Relaxed structures from a DFT study of atomic O adsorbed on Si-terminated CoSi2(111)

They can include metastable forms and reference structures, such as a clean host or a free molecule. Learned potentials proposed many of the starting structures, and made any amorphous part.

A slab (Co36OSi72), relaxed in rev-vdW-DF2 with the first 54 atoms held:
109
Lattice="11.3475 0 0 -5.6737 9.8272 0 0 0 25" pbc="T T F"
Si 0 2.184 6
Si 3.783 2.184 6
Si 7.565 2.184 6
Si -1.891 5.46 6
Si 1.891 5.46 6
Si 5.674 5.46 6
Si -3.782 8.735 6
Si 0 8.735 6
Si 3.783 8.735 6
Co 1.891 1.092 6.772
Co 5.674 1.092 6.772
Co 9.456 1.092 6.772
Co 0 4.368 6.772
Co 3.783 4.368 6.772
Co 7.565 4.368 6.772
Co -1.891 7.643 6.772
Co 1.891 7.643 6.772
Co 5.674 7.643 6.772
Si 0 0 7.544
Si 3.783 0 7.544
Si 7.565 0 7.544
Si -1.891 3.276 7.544
Si 1.891 3.276 7.544
Si 5.674 3.276 7.544
Si -3.783 6.552 7.544
Si 0 6.552 7.544
Si 3.783 6.552 7.544
Si 1.891 1.092 9.088
Si 5.674 1.092 9.088
Si 9.456 1.092 9.088
Si 0 4.368 9.088
Si 3.783 4.368 9.088
Si 7.565 4.368 9.088
Si -1.891 7.643 9.088
Si 1.891 7.643 9.088
Si 5.674 7.643 9.088
Co 0 0 9.861
Co 3.783 0 9.861
Co 7.565 0 9.861
Co -1.891 3.276 9.861
Co 1.891 3.276 9.861
Co 5.674 3.276 9.861
Co -3.783 6.552 9.861
Co 0 6.552 9.861
Co 3.783 6.552 9.861
Si 0 2.184 10.633
Si 3.783 2.184 10.633
Si 7.565 2.184 10.633
Si -1.891 5.46 10.633
Si 1.891 5.46 10.633
Si 5.674 5.46 10.633
Si -3.782 8.735 10.633
Si 0 8.735 10.633
Si 3.783 8.735 10.633
Si -1.867 3.258 12.195
Si 1.923 3.259 12.189
Si 5.71 3.261 12.195
Si -3.754 6.53 12.183
Si 0.02 6.523 12.195
Si 3.82 6.524 12.195
Si -5.647 9.808 12.19
Si -1.856 9.811 12.191
Si 1.922 9.817 12.194
Co 0.026 2.17 12.929
Co 3.812 2.172 12.932
Co 7.592 2.178 12.947
Co 1.918 5.439 12.941
Co -3.753 8.718 12.929
Co 0.031 8.716 12.933
Co 3.806 8.716 12.935
Co -1.885 5.435 12.954
Co 5.717 5.438 12.956
Si 1.913 1.084 13.692
Si 5.698 1.08 13.709
Si 9.477 1.081 13.71
Si 0.016 4.356 13.708
Si 3.812 4.356 13.713
Si -1.872 7.631 13.699
Si 1.913 7.628 13.709
Si 5.702 7.633 13.7
Si 7.586 4.343 13.792
Si 0.027 2.164 15.239
Si 3.805 2.164 15.243
Si 0.018 8.714 15.245
Si 3.815 8.715 15.248
Si -3.759 8.77 15.224
Si 7.588 2.188 15.271
Si 1.917 5.439 15.26
Si -1.889 5.454 15.259
Si 5.718 5.456 15.26
Co 1.914 1.102 15.996
Co 5.702 1.06 16.013
Co 9.475 1.063 16.012
Co 0.008 4.364 16.008
Co 3.823 4.365 16.016
Co -1.896 7.629 16
Co 1.915 7.632 16.014
Co 5.727 7.63 16
Co 7.585 4.316 16.18
Si -1.804 3.203 16.687
Si 5.623 3.199 16.693
Si 1.912 3.281 16.7
Si 0.014 6.555 16.671
Si 3.805 6.555 16.678
Si -5.65 9.821 16.684
Si -1.877 9.82 16.684
Si 1.911 9.801 16.689
Si -3.761 6.673 16.87
O 7.582 5.369 17.83

A slab (Co36OSi72), relaxed in rev-vdW-DF2 with the first 54 atoms held:
109
Lattice="11.3475 0 0 -5.6737 9.8272 0 0 0 25" pbc="T T F"
Si 0 2.184 6
Si 3.783 2.184 6
Si 7.565 2.184 6
Si -1.891 5.46 6
Si 1.891 5.46 6
Si 5.674 5.46 6
Si -3.782 8.735 6
Si 0 8.735 6
Si 3.783 8.735 6
Co 1.891 1.092 6.772
Co 5.674 1.092 6.772
Co 9.456 1.092 6.772
Co 0 4.368 6.772
Co 3.783 4.368 6.772
Co 7.565 4.368 6.772
Co -1.891 7.643 6.772
Co 1.891 7.643 6.772
Co 5.674 7.643 6.772
Si 0 0 7.544
Si 3.783 0 7.544
Si 7.565 0 7.544
Si -1.891 3.276 7.544
Si 1.891 3.276 7.544
Si 5.674 3.276 7.544
Si -3.783 6.552 7.544
Si 0 6.552 7.544
Si 3.783 6.552 7.544
Si 1.891 1.092 9.088
Si 5.674 1.092 9.088
Si 9.456 1.092 9.088
Si 0 4.368 9.088
Si 3.783 4.368 9.088
Si 7.565 4.368 9.088
Si -1.891 7.643 9.088
Si 1.891 7.643 9.088
Si 5.674 7.643 9.088
Co 0 0 9.861
Co 3.783 0 9.861
Co 7.565 0 9.861
Co -1.891 3.276 9.861
Co 1.891 3.276 9.861
Co 5.674 3.276 9.861
Co -3.783 6.552 9.861
Co 0 6.552 9.861
Co 3.783 6.552 9.861
Si 0 2.184 10.633
Si 3.783 2.184 10.633
Si 7.565 2.184 10.633
Si -1.891 5.46 10.633
Si 1.891 5.46 10.633
Si 5.674 5.46 10.633
Si -3.782 8.735 10.633
Si 0 8.735 10.633
Si 3.783 8.735 10.633
Si -1.85 3.264 12.186
Si 1.925 3.258 12.195
Si 5.7 3.261 12.185
Si -3.752 6.532 12.193
Si 0.061 6.528 12.201
Si 3.787 6.529 12.2
Si -5.646 9.815 12.192
Si -1.854 9.812 12.19
Si 1.926 9.809 12.186
Co 0.028 2.177 12.939
Co 3.814 2.175 12.939
Co 7.595 2.168 12.908
Co -1.836 5.449 12.925
Co 5.675 5.444 12.93
Co -3.755 8.723 12.932
Co 0.04 8.721 12.939
Co 3.803 8.722 12.94
Co 1.921 5.412 13.009
Si 1.914 1.088 13.711
Si 5.7 1.081 13.709
Si 9.479 1.081 13.709
Si 7.591 4.372 13.66
Si -1.86 7.633 13.7
Si 1.916 7.621 13.726
Si 5.69 7.629 13.701
Si 0.009 4.339 13.785
Si 3.821 4.336 13.789
Si 3.797 2.148 15.245
Si 7.591 2.179 15.167
Si -1.843 5.455 15.241
Si 5.687 5.451 15.244
Si -3.753 8.75 15.241
Si 0.039 2.151 15.251
Si 1.921 5.361 15.343
Si 0.048 8.736 15.258
Si 3.797 8.735 15.258
Co 7.598 4.461 15.911
Co 1.92 1.081 16.02
Co 5.721 1.108 16.023
Co 9.46 1.107 16.024
Co -1.839 7.644 16
Co 1.922 7.583 16.026
Co 5.679 7.639 16
Co -0.07 4.289 16.145
Co 3.917 4.281 16.153
Si -3.754 6.648 16.601
Si 0.014 6.534 16.704
Si 3.814 6.528 16.709
Si -1.85 9.815 16.7
Si 1.913 9.79 16.694
Si 5.677 9.814 16.699
Si 1.912 3.254 16.772
Si 5.974 3.159 16.972
Si 9.202 3.156 16.973
O 7.579 3.552 17.72
